Relaxed structures from a DFT study of an O vacancy in amorphous Ga-Zn oxide (Ga:Zn = 1:2)

They can include metastable forms and reference structures, such as a clean host or a free molecule. Learned potentials proposed many of the starting structures, and made any amorphous part.

A periodic cell (Ga24O83Zn48, charge +2), relaxed in HSE06:
155
Lattice="12.448 0 0 0 12.448 0 0 0 12.448" pbc="T T T"
O 6.392 0.111 0.095
Zn 9.033 2.815 0.087
Zn 6.022 10.602 0.075
Zn 9.372 9.139 0.166
Ga 8.236 12.395 0.203
Zn 6.776 4.577 0.334
O 11.491 12.063 0.263
O 10.729 5.898 0.43
Ga 2.716 1.454 0.541
Ga 11.666 4.342 0.562
Zn 4.949 7.376 0.573
O 10.829 2.762 0.732
O 2.774 12.107 0.671
Zn 11.82 7.465 0.764
O 3.106 7.676 0.829
Zn 12.159 1.398 0.946
O 7.268 2.798 0.997
O 4.106 2.532 1.202
O 5.972 9.076 1.221
Zn 5.738 1.436 1.347
Zn 7.459 7.688 1.277
O 6.294 6.136 1.37
Zn 2.453 10.622 1.817
O 8.891 12.305 1.86
O 0.38 4.686 1.963
O 8.922 8.677 1.967
O 1.461 1.764 2.108
Zn 10.68 11.699 2.072
O 1.312 9.272 2.403
O 11.586 7.605 2.744
Ga 1.503 3.513 2.786
Zn 2.626 7.83 2.753
O 4.078 10.911 2.762
Zn 7.552 2.561 2.922
Ga 5.351 9.614 2.886
O 11.502 0.797 3.142
O 6.458 0.913 3.124
Zn 4.496 3.28 3.054
O 8.962 5.885 3.061
O 2.976 4.439 3.218
Zn 6.959 5.608 3.159
Ga 9.687 7.569 3.161
Zn 7.699 11.852 3.295
O 11.03 10.438 3.408
Zn 12.386 5.947 3.479
O 4.416 8.105 3.457
Ga 12.34 9.222 3.512
O 9.259 2.631 3.631
Ga 0.771 0.989 3.71
O 6.239 3.861 3.722
O 6.74 10.313 3.855
Zn 9.686 4.436 4.112
Zn 3.549 12.181 4.06
O 3.965 1.725 4.214
Ga 10.127 1.228 4.338
O 1.545 6.883 4.309
O 1.066 2.671 4.479
O 6.902 6.962 4.507
O 1.607 12.055 4.462
O 11.436 4.907 4.7
Zn 2.779 5.45 4.814
O 9.661 8.281 4.841
Zn 5.694 1.086 4.906
O 9.092 12.181 4.853
Ga 5.259 7.487 4.99
Zn 9.86 10.297 4.965
O 0.313 9.325 5.328
Zn 2.826 2.478 5.521
Zn 12.114 3.441 5.624
Zn 6.731 3.712 5.645
O 4.402 6.033 5.627
Zn 6.099 10.526 5.631
Zn 8.301 6.53 5.671
O 4.658 11.932 5.707
O 8.465 4.544 5.79
O 10.803 1.971 5.894
Ga 1.001 7.712 5.928
Zn 0.817 11.177 6.037
O 5.306 8.871 6.127
O 6.929 1.682 6.245
O 2.68 4.24 6.48
Zn 10.647 7.999 6.502
Zn 8.317 0.326 6.599
O 12.118 6.88 6.848
Zn 9.454 3.316 6.944
O 10.076 9.909 6.99
O 2.566 1.405 7.129
O 2.368 7.928 7.114
Zn 3.74 9.316 7.059
O 7.282 11.085 7.123
Ga 3.52 12.319 7.124
O 5.571 3.82 7.207
Ga 4.273 5.044 7.156
O 2.398 10.828 7.204
O 8.887 7.392 7.299
O 11.981 12.091 7.367
O 12.351 3.149 7.551
Zn 8.254 9.276 7.563
Ga 11.389 1.43 7.776
O 9.411 1.45 7.928
Zn 5.899 2.075 7.915
Zn 1.802 3.171 7.852
Zn 11.954 5.241 7.985
O 10.126 4.682 8.133
Ga 11.104 10.732 8.289
O 4.829 0.428 8.406
O 4.791 10.037 8.543
Ga 6 11.356 8.492
O 3.945 6.031 8.645
Ga 9.174 6.138 8.626
Ga 2.378 7 8.676
Zn 1.62 10.308 8.983
O 1.025 5.847 9.118
O 12.292 9.564 9.124
O 7.528 5.915 9.355
O 7.708 9.207 9.405
Zn 3.01 1.131 9.591
Zn 8.451 1.264 9.566
O 6.822 2.315 9.646
O 11.718 1.461 9.704
O 2.089 2.836 9.666
O 10.04 11.318 9.707
O 7.136 12.048 9.78
O 2.225 11.851 9.946
O 10.295 6.763 10.017
O 2.639 8.334 9.983
Zn 7.131 4.183 10.057
Zn 4.586 9.02 10.116
Ga 8.369 10.692 10.167
Zn 7.175 7.564 10.348
Zn 11.673 8.106 10.295
Ga 0.525 2.508 10.547
Zn 4.545 5.85 10.481
Zn 5.843 1.013 10.818
Zn 10.832 0.267 10.931
Ga 1.256 5.433 10.915
O 5.35 7.529 11.053
O 5.588 4.41 11.25
O 4.004 1.507 11.255
O 0.005 4.161 11.3
O 4.574 10.525 11.335
O 9.066 1.075 11.447
O 2.947 5.127 11.44
Ga 2.955 11.288 11.497
O 8.525 4.482 11.596
Ga 9.463 6.069 11.56
O 0.65 7.101 11.645
Zn 3.956 3.459 11.655
Ga 2.161 8.166 11.818
O 8.36 7.51 11.934
O 8.225 10.615 12.002
O 1.133 1.688 12.051
O 11.208 8.98 12.094
O 1.717 9.945 12.054
Zn 12.379 10.476 12.244

A periodic cell (Ga24O83Zn48, charge +2), relaxed in r2SCAN:
155
Lattice="12.448 0 0 0 12.448 0 0 0 12.448" pbc="T T T"
Zn 6.191 10.641 0.039
O 6.488 0.25 0.064
Zn 6.441 4.698 0.08
Zn 12.264 10.465 0.142
Zn 9.372 9.086 0.221
Ga 8.345 12.373 0.242
O 11.149 12.04 0.279
Ga 11.929 4.369 0.532
Ga 9.122 5.842 0.524
O 10.95 5.915 0.547
Zn 4.828 7.603 0.502
O 10.914 2.873 0.722
O 3.27 12.371 0.709
Ga 2.331 1.556 0.846
O 3.855 2.566 0.934
Zn 12.027 7.466 0.856
O 2.998 7.902 0.922
Zn 11.89 1.273 1.06
O 6.139 6.38 1.151
Zn 5.134 1.043 1.267
O 5.831 9.259 1.304
Zn 2.297 10.732 1.329
Zn 7.296 7.862 1.511
O 0.931 4.601 1.569
O 6.166 3.834 1.775
O 8.806 12.086 1.944
O 0.44 10.753 2.023
O 8.794 8.862 2.055
Zn 10.627 11.464 2.23
O 1.167 1.76 2.261
O 8.789 5.527 2.315
O 0.292 7.93 2.603
Zn 4.458 3.63 2.653
Zn 6.868 5.44 2.766
Zn 2.461 7.617 2.784
O 6.188 0.916 2.87
Zn 7.158 2.646 2.902
Ga 4.943 9.566 2.903
O 3.272 10.327 2.907
O 11.269 0.719 3.079
O 9.006 2.603 3.076
Ga 1.072 3.633 3.083
Zn 7.42 11.843 3.223
O 4.371 7.87 3.429
Zn 9.758 4.363 3.526
Ga 0.149 9.652 3.463
O 2.859 3.889 3.658
Ga 9.494 8.634 3.672
O 10.776 10.099 3.664
Ga 0.502 0.893 3.799
O 11.812 4.495 3.949
Zn 12.092 6.434 3.887
O 6.007 10.722 3.855
Ga 9.829 1.357 4.087
O 7.023 6.758 4.164
O 5.683 3.311 4.278
Zn 3.071 11.54 4.323
O 1.713 6.716 4.421
O 10.339 7.22 4.488
O 1.142 11.852 4.481
Zn 5.668 1.37 4.72
O 0.969 2.442 4.695
O 8.917 12.306 4.747
Zn 2.936 5.339 4.928
Ga 5.422 7.303 4.858
O 3.847 0.808 5.038
O 8.529 9.301 5.088
O 0.606 9.362 5.244
Zn 8.537 6.409 5.323
Zn 2.819 2.515 5.416
O 8.639 4.462 5.351
Zn 6.77 9.996 5.442
Zn 9.876 10.731 5.389
O 10.564 2.127 5.577
Zn 12.008 3.448 5.613
O 4.637 5.868 5.632
Zn 6.854 3.804 5.705
Ga 1.205 7.749 5.903
O 5.509 8.69 6.014
O 7.014 1.706 6.129
Zn 0.902 11.113 6.25
O 2.94 10.953 6.352
O 12.262 6.749 6.539
Zn 10.716 7.87 6.458
Zn 8.343 0.377 6.577
O 2.905 4.151 6.624
Zn 9.568 3.369 6.74
Ga 3.61 0.146 6.807
Zn 3.967 9.338 6.925
O 8.894 7.251 7.044
O 10.351 9.77 7.043
O 7.468 11.013 7.04
O 2.478 8.079 7.156
Ga 4.473 5.029 7.253
O 2.517 1.476 7.372
O 12.071 12.036 7.437
O 12.36 2.967 7.458
O 5.944 3.985 7.544
Zn 8.385 9.109 7.458
O 9.579 1.348 7.848
Zn 6.076 2.034 7.809
O 5.081 0.352 7.888
Ga 11.493 1.365 7.87
Zn 1.73 3.38 7.951
O 10.156 4.678 7.97
Zn 11.872 5.671 8.187
Ga 6.124 11.303 8.299
Ga 11.243 10.651 8.401
Ga 9.222 6.16 8.549
O 4.924 9.986 8.471
O 4.096 6.15 8.639
Ga 2.51 7.088 8.678
O 1.224 5.795 9.007
Zn 2.946 1.21 9.248
O 10.738 6.97 9.226
O 12.406 9.577 9.308
O 7.662 5.922 9.421
O 7.954 9.029 9.386
Zn 8.642 1.167 9.48
O 7.06 2.28 9.503
Zn 6.883 4.215 9.537
O 10.06 11.33 9.679
O 7.207 11.985 9.671
O 11.757 1.424 9.763
O 2.131 2.918 9.816
Zn 1.608 10.258 9.876
O 2.438 11.914 9.915
O 2.725 8.388 10.047
Zn 4.682 9.095 10.1
Ga 8.409 10.607 10.106
Zn 11.604 8.101 10.417
Zn 4.578 5.931 10.521
Zn 7.371 7.472 10.539
Ga 0.54 2.475 10.636
Zn 6.159 1.051 10.712
O 4.25 1.301 10.8
Zn 10.886 0.187 10.934
O 5.494 4.248 10.929
Ga 1.328 5.448 10.851
O 5.441 7.603 11.039
O 0.031 4.185 11.181
O 4.717 10.608 11.326
Ga 3.595 12.018 11.322
Zn 3.79 3.325 11.376
O 3.008 5.185 11.431
O 9.07 1.116 11.455
O 0.679 7.098 11.571
Ga 2.105 8.244 11.835
O 8.343 4.448 12.03
O 1.633 10.042 11.985
O 8.226 10.593 11.967
O 0.966 1.464 12.097
O 8.433 7.411 12.203
O 11.196 8.911 12.183
Zn 9.273 2.877 12.261

A periodic cell (Ga24O83Zn48, charge +2), relaxed in HSE06:
155
Lattice="12.448 0 0 0 12.448 0 0 0 12.448" pbc="T T T"
Zn 6.191 10.638 0.028
O 6.489 0.246 0.059
Zn 6.451 4.699 0.085
Zn 9.372 9.078 0.211
Zn 12.272 10.451 0.165
Ga 8.338 12.368 0.234
O 11.175 12.038 0.285
Ga 11.933 4.367 0.524
Ga 9.124 5.84 0.529
Zn 4.834 7.606 0.5
O 10.949 5.903 0.553
O 10.927 2.869 0.708
O 3.265 12.377 0.709
Ga 2.333 1.56 0.849
O 3.857 2.561 0.937
Zn 12.022 7.453 0.854
O 3.001 7.879 0.921
Zn 11.904 1.276 1.054
O 6.147 6.386 1.145
Zn 5.129 1.03 1.263
O 5.83 9.262 1.3
Zn 2.302 10.734 1.342
Zn 7.298 7.877 1.486
O 0.931 4.587 1.559
O 6.162 3.853 1.785
O 8.808 12.084 1.927
O 8.806 8.848 2.047
O 0.451 10.74 2.041
Zn 10.628 11.478 2.235
O 1.167 1.758 2.257
O 8.794 5.541 2.319
Zn 4.451 3.634 2.648
O 0.288 7.917 2.606
Zn 6.875 5.462 2.759
Zn 2.467 7.6 2.783
O 6.186 0.915 2.866
Zn 7.143 2.647 2.893
Ga 4.954 9.568 2.903
O 3.304 10.352 2.904
O 11.271 0.724 3.087
O 8.994 2.602 3.069
Ga 1.065 3.64 3.079
Zn 7.429 11.853 3.217
O 4.373 7.878 3.429
Zn 9.743 4.359 3.532
Ga 0.134 9.626 3.457
O 2.848 3.904 3.651
Ga 9.493 8.628 3.663
O 10.772 10.091 3.653
Ga 0.504 0.896 3.79
O 6.038 10.707 3.842
O 11.823 4.492 3.945
Zn 12.091 6.43 3.909
Ga 9.824 1.364 4.076
O 7.003 6.747 4.186
O 5.668 3.304 4.276
Zn 3.067 11.536 4.337
O 1.714 6.729 4.436
O 10.334 7.221 4.484
O 1.154 11.88 4.494
Zn 5.67 1.37 4.714
O 0.977 2.442 4.679
O 8.925 12.311 4.742
Zn 2.921 5.337 4.939
Ga 5.406 7.304 4.863
O 3.853 0.814 5.047
O 8.538 9.287 5.083
O 0.61 9.375 5.233
Zn 8.524 6.416 5.334
Zn 2.831 2.518 5.386
O 8.62 4.468 5.356
Zn 6.78 9.982 5.436
Zn 9.87 10.721 5.375
O 10.532 2.15 5.561
Zn 12.01 3.414 5.602
O 4.615 5.879 5.643
Zn 6.837 3.802 5.701
Ga 1.207 7.772 5.906
O 5.497 8.699 5.999
O 7.012 1.709 6.128
Zn 0.907 11.129 6.248
Zn 10.702 7.88 6.441
O 2.947 10.963 6.357
O 12.261 6.78 6.536
Zn 8.347 0.385 6.567
O 2.904 4.134 6.62
Zn 9.568 3.387 6.737
Ga 3.62 0.151 6.807
Zn 3.969 9.343 6.933
O 10.351 9.78 7.044
O 7.474 11.01 7.033
O 8.896 7.251 7.054
O 2.469 8.095 7.166
Ga 4.457 5.025 7.251
O 2.526 1.458 7.388
O 12.354 2.933 7.449
O 5.925 3.984 7.542
Zn 8.398 9.109 7.475
O 12.072 12.034 7.452
Zn 6.079 2.031 7.806
O 5.093 0.342 7.878
O 9.585 1.336 7.852
Ga 11.49 1.354 7.897
Zn 1.729 3.322 7.928
O 10.171 4.689 7.963
Zn 11.872 5.713 8.188
Ga 6.133 11.299 8.287
Ga 11.242 10.651 8.403
O 4.946 9.977 8.471
O 4.078 6.145 8.632
Ga 9.23 6.157 8.552
Ga 2.507 7.099 8.68
O 1.214 5.83 9.018
O 10.727 6.973 9.246
Zn 2.923 1.197 9.268
O 12.401 9.588 9.318
O 7.675 5.909 9.422
O 7.959 9.036 9.395
Zn 8.639 1.172 9.479
O 7.057 2.278 9.499
Zn 6.861 4.215 9.527
O 10.062 11.325 9.683
O 7.21 11.981 9.66
O 11.753 1.427 9.781
O 2.118 2.914 9.807
Zn 1.607 10.245 9.899
O 2.428 11.906 9.938
O 2.726 8.385 10.059
Zn 4.678 9.103 10.105
Ga 8.411 10.614 10.104
Zn 11.613 8.107 10.421
Zn 4.569 5.934 10.511
Zn 7.371 7.463 10.531
Ga 0.536 2.484 10.638
Zn 6.153 1.039 10.7
O 4.249 1.295 10.804
Ga 1.325 5.453 10.846
Zn 10.881 0.177 10.941
O 5.493 4.26 10.934
O 5.44 7.601 11.033
O 0.033 4.192 11.177
O 4.713 10.615 11.327
Ga 3.592 12.021 11.329
Zn 3.795 3.333 11.379
O 3.002 5.185 11.419
O 9.068 1.109 11.456
O 0.684 7.097 11.578
Ga 2.107 8.235 11.844
O 8.351 4.442 12.049
O 1.638 10.027 12.003
O 8.227 10.594 11.96
O 0.981 1.485 12.096
O 8.437 7.403 12.199
O 11.199 8.908 12.195
Zn 9.287 2.873 12.257

A periodic cell (Ga24O83Zn48), relaxed in r2SCAN:
155
Lattice="12.448 0 0 0 12.448 0 0 0 12.448" pbc="T T T"
O 6.48 0.024 0.143
Zn 12.311 10.423 0.068
Zn 6.03 10.547 0.1
Zn 8.899 2.707 0.207
Zn 6.411 4.36 0.196
O 11.431 12.139 0.245
Ga 8.347 12.22 0.249
Ga 11.709 4.312 0.303
O 10.806 5.889 0.271
Zn 4.88 7.303 0.342
Ga 8.995 5.764 0.411
Zn 9.389 9.016 0.372
O 3.006 7.3 0.597
O 10.769 2.827 0.689
Zn 11.885 7.429 0.711
O 2.896 12.409 0.699
Ga 2.465 1.725 0.913
O 7.067 2.69 0.967
Zn 12.004 1.389 1.057
Zn 2.496 5.478 1.134
O 6.101 6.03 1.223
O 5.705 8.995 1.166
Zn 5.594 1.331 1.327
O 4.063 2.56 1.256
O 0.638 4.729 1.435
Zn 7.198 7.726 1.55
Zn 2.194 10.75 1.526
O 9.009 11.997 1.909
O 8.743 8.635 2.147
O 0.311 10.679 2.124
O 8.707 5.244 2.179
O 1.195 2.024 2.284
Zn 10.864 11.516 2.291
O 12.3 7.827 2.501
Ga 4.932 9.461 2.834
O 3.562 10.646 2.806
Zn 7.411 2.504 2.907
Zn 6.88 5.405 2.944
O 2.766 4.707 2.984
O 6.408 0.816 3.09
Zn 4.233 3.337 3.138
Ga 1.001 3.907 3.095
Zn 7.626 11.73 3.213
O 11.505 0.699 3.316
O 9.233 2.51 3.343
Ga 12.442 9.414 3.429
Zn 9.787 4.342 3.514
O 4.423 7.811 3.495
O 6.384 10.329 3.56
O 6.1 3.79 3.698
O 10.662 10.032 3.735
Ga 9.32 8.612 3.842
Ga 0.76 1.127 3.882
Zn 11.957 6.487 3.861
O 11.732 4.517 3.955
Zn 3.5 12.099 4.027
Zn 3.022 6.382 4.171
O 3.896 1.757 4.287
O 7.186 6.817 4.257
Ga 10.091 1.306 4.353
O 10.239 7.182 4.606
O 1.085 2.786 4.715
O 1.664 12.267 4.663
O 1.244 6.612 4.771
Zn 5.651 1.022 4.877
Ga 5.565 7.367 4.905
O 9.046 12.316 4.879
O 0.733 9.495 5.107
O 8.417 9.359 5.282
O 4.537 5.915 5.365
Zn 8.641 6.301 5.449
Zn 6.796 3.731 5.547
O 8.689 4.359 5.461
Zn 6.519 10.245 5.466
Zn 9.94 10.688 5.475
O 4.739 11.794 5.553
Zn 2.814 2.46 5.738
Zn 12.07 3.641 5.724
O 10.828 2.094 5.894
Ga 0.805 7.837 6.102
O 5.508 8.717 6.099
Zn 0.959 11.187 6.111
O 6.934 1.75 6.152
Zn 8.23 0.363 6.61
O 2.797 4.139 6.672
Zn 10.932 7.786 6.691
Zn 9.319 3.24 6.929
Zn 3.888 9.242 6.949
Ga 4.344 5.055 6.958
Ga 3.668 12.202 6.989
O 2.397 7.964 7.086
O 10.348 9.766 7.137
O 7.373 11.103 7.079
O 2.612 1.219 7.211
O 5.788 3.964 7.207
O 9.055 7.175 7.15
Zn 8.386 9.115 7.321
O 2.533 10.745 7.269
O 11.993 12.108 7.333
Ga 11.375 1.424 7.747
O 12.151 3.411 7.714
O 9.435 1.369 7.895
Zn 5.976 2.155 7.882
Zn 1.606 3.954 8.093
O 5.012 0.415 8.211
Ga 11.282 10.721 8.4
Ga 6.102 11.342 8.398
O 4.183 6.151 8.456
O 4.94 9.976 8.481
O 9.392 4.295 8.566
Ga 2.591 7.065 8.639
Ga 9.063 6.153 8.668
O 1.368 5.74 9.038
Zn 2.985 1.165 9.132
Zn 11.287 4.662 9.121
Zn 1.828 10.296 9.142
O 8.105 9.026 9.31
O 0 9.614 9.286
O 10.717 6.555 9.433
O 7.416 6.022 9.48
Zn 8.563 1.114 9.572
O 6.977 2.248 9.599
O 11.764 1.452 9.665
O 2.173 2.894 9.651
O 10.102 11.39 9.694
O 7.224 11.921 9.777
Zn 5.371 5.937 9.924
Zn 7.5 4.08 10.002
O 2.709 8.429 9.953
O 2.23 11.992 9.964
Zn 4.617 9.162 10.149
Ga 8.5 10.581 10.129
Zn 11.646 8.052 10.242
Ga 0.627 2.416 10.513
Zn 7.433 7.686 10.571
Zn 6.049 0.921 10.784
Ga 1.293 5.428 10.845
O 4.156 1.319 10.919
O 12.296 4.172 10.878
O 5.493 4.303 10.931
O 5.487 7.632 10.937
Zn 10.898 0.269 10.955
Zn 3.821 3.311 11.09
O 4.597 10.702 11.319
Ga 3.336 12.014 11.406
O 9.059 1.012 11.505
O 0.65 7.084 11.474
O 8.374 4.401 11.771
O 2.687 4.748 11.769
Ga 2.113 8.242 11.758
O 11.136 8.93 12.041
O 8.253 10.453 11.977
O 1.045 1.891 12.179
O 1.717 9.941 12.227
O 8.318 7.396 12.269

A periodic cell (Ga24O83Zn48), relaxed in HSE06:
155
Lattice="12.448 0 0 0 12.448 0 0 0 12.448" pbc="T T T"
O 6.482 0.025 0.135
Zn 12.314 10.418 0.081
Zn 6.02 10.551 0.095
Zn 8.9 2.71 0.194
Zn 6.414 4.365 0.193
O 11.442 12.14 0.244
Ga 8.342 12.216 0.24
Ga 11.706 4.314 0.302
O 10.802 5.885 0.281
Zn 4.89 7.31 0.342
Ga 8.993 5.766 0.419
Zn 9.378 9.017 0.363
O 3.016 7.28 0.579
O 10.772 2.828 0.674
Zn 11.88 7.424 0.722
O 2.883 12.408 0.686
Ga 2.464 1.719 0.915
Zn 12.011 1.395 1.038
O 7.072 2.694 0.965
Zn 2.49 5.466 1.124
O 6.111 6.034 1.224
O 5.707 9.002 1.172
Zn 5.607 1.335 1.326
O 4.058 2.544 1.264
O 0.635 4.718 1.43
Zn 7.201 7.736 1.548
Zn 2.197 10.748 1.523
O 9.006 11.983 1.893
O 8.758 8.618 2.146
O 0.315 10.677 2.129
O 8.707 5.239 2.178
O 1.188 2.017 2.277
Zn 10.866 11.526 2.3
O 12.31 7.828 2.509
Ga 4.936 9.465 2.841
O 3.574 10.652 2.795
Zn 7.417 2.508 2.902
Zn 6.881 5.403 2.945
O 2.755 4.702 2.981
O 6.413 0.823 3.09
Zn 4.23 3.328 3.14
Ga 0.996 3.903 3.089
Zn 7.625 11.738 3.203
O 11.501 0.697 3.333
O 9.236 2.511 3.36
Ga 12.446 9.414 3.43
Zn 9.789 4.342 3.52
O 4.421 7.821 3.5
O 6.388 10.333 3.559
O 6.101 3.787 3.697
O 10.668 10.025 3.732
Ga 9.34 8.602 3.835
Ga 0.757 1.125 3.873
O 11.743 4.517 3.949
Zn 11.964 6.491 3.878
Zn 3.495 12.085 4.04
Zn 3.015 6.374 4.169
O 3.895 1.761 4.296
O 7.166 6.8 4.271
Ga 10.093 1.309 4.364
O 10.232 7.164 4.59
O 1.081 2.778 4.702
O 1.661 12.277 4.66
O 1.246 6.628 4.784
Zn 5.646 1.023 4.872
Ga 5.551 7.36 4.906
O 9.056 12.319 4.885
O 0.732 9.506 5.107
O 8.431 9.34 5.274
O 4.517 5.921 5.373
Zn 6.796 3.735 5.547
O 8.686 4.366 5.474
Zn 8.637 6.312 5.452
Zn 6.54 10.214 5.46
Zn 9.935 10.677 5.464
O 4.736 11.799 5.554
Zn 2.8 2.45 5.742
Zn 12.076 3.627 5.716
O 10.823 2.098 5.903
O 6.932 1.75 6.15
Ga 0.813 7.856 6.105
O 5.505 8.71 6.092
Zn 0.974 11.198 6.113
Zn 8.228 0.368 6.603
O 2.791 4.129 6.678
Zn 10.939 7.791 6.726
Zn 9.325 3.248 6.935
Ga 4.332 5.048 6.956
Zn 3.894 9.242 6.954
Ga 3.682 12.201 6.995
O 2.393 7.978 7.105
O 10.343 9.782 7.142
O 7.38 11.099 7.07
O 2.623 1.208 7.214
O 5.772 3.961 7.196
O 9.06 7.174 7.156
Zn 8.399 9.113 7.327
O 2.542 10.753 7.274
O 11.996 12.119 7.347
O 12.146 3.41 7.714
Ga 11.37 1.428 7.757
O 9.437 1.37 7.898
Zn 5.982 2.156 7.877
Zn 1.599 3.962 8.097
O 5.023 0.405 8.208
Ga 11.278 10.732 8.399
Ga 6.111 11.337 8.382
O 4.171 6.14 8.455
O 4.955 9.972 8.478
O 9.395 4.302 8.569
Ga 2.591 7.064 8.643
Ga 9.066 6.152 8.668
O 1.371 5.745 9.045
Zn 2.955 1.159 9.133
Zn 11.283 4.667 9.122
Zn 1.817 10.299 9.138
O 8.112 9.033 9.317
O 12.438 9.621 9.281
O 10.717 6.565 9.423
O 7.422 6.027 9.477
Zn 8.557 1.118 9.571
O 6.976 2.252 9.596
O 2.161 2.892 9.648
O 11.764 1.46 9.672
O 10.103 11.39 9.699
O 7.227 11.918 9.763
Zn 5.377 5.951 9.912
Zn 7.492 4.087 10.01
O 2.711 8.418 9.961
O 2.227 11.986 9.971
Zn 4.609 9.169 10.147
Ga 8.501 10.588 10.124
Zn 11.648 8.056 10.254
Ga 0.62 2.427 10.518
Zn 7.434 7.688 10.57
Zn 6.042 0.912 10.765
Ga 1.288 5.428 10.845
O 4.153 1.319 10.912
O 12.293 4.177 10.878
O 5.491 4.316 10.927
O 5.49 7.64 10.932
Zn 10.896 0.268 10.957
Zn 3.821 3.319 11.067
O 4.592 10.709 11.315
Ga 3.339 12.024 11.401
O 9.057 1.007 11.505
O 0.654 7.078 11.479
O 8.373 4.408 11.775
O 2.674 4.736 11.761
Ga 2.114 8.231 11.762
O 8.251 10.457 11.966
O 11.137 8.925 12.057
O 1.056 1.901 12.174
O 1.714 9.919 12.24
O 8.318 7.391 12.269

A periodic cell (Ga24O83Zn48), relaxed in r2SCAN:
155
Lattice="12.448 0 0 0 12.448 0 0 0 12.448" pbc="T T T"
O 6.486 0.055 0.096
Zn 12.416 10.502 0.119
Zn 8.958 2.741 0.16
Ga 8.343 12.264 0.223
Zn 6.409 4.3 0.276
Ga 9.015 5.782 0.263
O 10.838 5.933 0.277
O 11.504 12.207 0.285
Ga 11.881 4.442 0.369
Zn 9.334 9.014 0.427
Zn 11.799 7.522 0.687
O 2.931 12.37 0.705
Ga 2.536 1.693 0.906
O 2.731 7.489 0.938
Zn 12.052 1.476 1.008
O 7.151 2.679 1.021
O 10.827 3.04 0.978
Zn 6.994 7.748 0.984
O 5.601 9.097 1.054
Zn 5.656 1.325 1.322
O 4.119 2.529 1.282
O 6.054 5.97 1.29
Zn 4.486 7.063 1.417
O 0.772 4.882 1.554
Zn 2.302 10.694 1.567
O 9.033 12.161 1.875
O 8.784 5.219 2.038
O 8.51 8.426 2.059
O 0.423 10.615 2.117
O 1.222 1.962 2.266
Zn 1.635 6.608 2.292
Zn 10.863 11.576 2.255
O 12.322 7.702 2.543
Zn 10.178 4.096 2.769
Ga 5.105 9.589 2.785
Zn 7.051 5.397 2.925
O 3.635 10.642 2.883
Zn 7.41 2.554 2.962
O 6.418 0.866 3.11
Ga 1.119 3.793 3.064
Zn 4.358 3.269 3.154
Zn 7.717 11.847 3.226
O 2.833 4.484 3.272
O 4.686 7.825 3.254
O 11.48 0.727 3.358
Ga 12.325 9.403 3.384
O 9.194 2.647 3.508
O 10.619 10.066 3.531
O 6.527 10.413 3.53
O 6.174 3.864 3.813
Ga 8.673 8.187 3.833
Ga 0.77 1.035 3.863
O 11.823 4.438 3.885
Zn 11.764 6.395 4.075
Zn 3.552 12.126 4.061
O 3.945 1.707 4.323
O 1.526 6.685 4.329
O 7.266 6.84 4.282
Ga 10.041 1.322 4.372
O 9.998 7.051 4.572
O 1.677 12.175 4.641
O 1.12 2.663 4.711
Ga 5.541 7.365 4.819
Zn 5.715 1.037 4.919
Zn 2.937 5.493 4.902
O 9.014 12.315 4.86
O 0.583 9.43 5.117
O 8.333 9.315 5.24
Zn 9.853 10.569 5.228
Zn 6.481 10.364 5.453
Zn 8.501 5.906 5.597
O 4.686 5.951 5.578
O 4.806 11.791 5.583
Zn 2.831 2.449 5.728
Zn 12.068 3.478 5.655
Zn 6.981 3.74 5.696
Ga 1.15 7.806 5.775
O 10.578 2.216 5.908
O 5.422 8.804 5.884
Zn 0.955 11.192 6.134
O 6.997 1.721 6.182
O 12.145 6.834 6.384
Zn 10.531 7.906 6.389
Zn 9.37 3.702 6.487
O 2.87 4.285 6.581
Zn 8.354 0.367 6.685
Zn 3.935 9.265 6.936
O 2.49 7.9 7.013
O 10.316 9.782 6.999
Ga 3.757 12.19 7.038
O 8.799 7.188 7.08
O 7.398 11.094 7.078
O 2.791 1.273 7.24
Ga 4.511 5.07 7.194
O 2.573 10.747 7.247
O 5.8 3.842 7.306
Zn 8.265 9.131 7.303
O 12.029 12.118 7.31
O 0.029 3.011 7.491
Ga 11.408 1.457 7.808
O 10.215 4.752 7.841
Zn 6.025 2.029 7.906
O 9.55 1.138 8.025
Zn 1.675 3.829 8.022
Zn 11.857 5.818 8.083
O 5.076 0.311 8.298
Ga 11.262 10.712 8.291
O 5.013 9.862 8.458
Ga 6.175 11.242 8.46
Ga 9.243 6.169 8.581
Ga 2.581 7.064 8.627
O 4.136 6.102 8.653
O 1.232 5.775 8.894
O 0.054 9.617 9.109
Zn 1.832 10.332 9.117
Zn 2.957 1.172 9.173
O 10.759 6.996 9.256
O 7.988 9.046 9.277
O 7.66 5.841 9.37
Zn 8.578 1.147 9.622
O 6.967 2.228 9.645
O 11.804 1.453 9.74
O 2.188 2.934 9.661
O 10.209 11.199 9.772
O 7.297 11.897 9.804
Zn 7.186 4.126 10.036
O 2.719 8.39 9.97
O 2.182 12.006 9.956
Zn 4.671 9.102 10.169
Ga 8.538 10.518 10.153
Zn 7.31 7.5 10.316
Zn 11.635 8.302 10.299
Ga 0.606 2.514 10.524
Zn 4.642 5.981 10.619
Zn 5.969 0.868 10.73
Ga 1.266 5.548 10.789
Zn 10.945 0.194 10.929
O 4.087 1.332 10.933
O 5.464 4.259 11.041
O 5.506 7.62 11.007
Zn 3.737 3.339 11.052
O 12.446 4.232 11.056
O 4.663 10.808 11.124
O 2.947 5.18 11.3
Ga 3.29 11.973 11.395
O 9.156 1.048 11.534
O 0.631 7.194 11.462
O 8.36 4.37 11.729
Ga 2.142 8.257 11.804
O 8.362 7.388 12.045
O 8.271 10.474 12.008
O 11.131 9.065 12.132
O 1.121 1.959 12.18
O 1.815 10.009 12.176
Zn 6.023 10.587 12.429
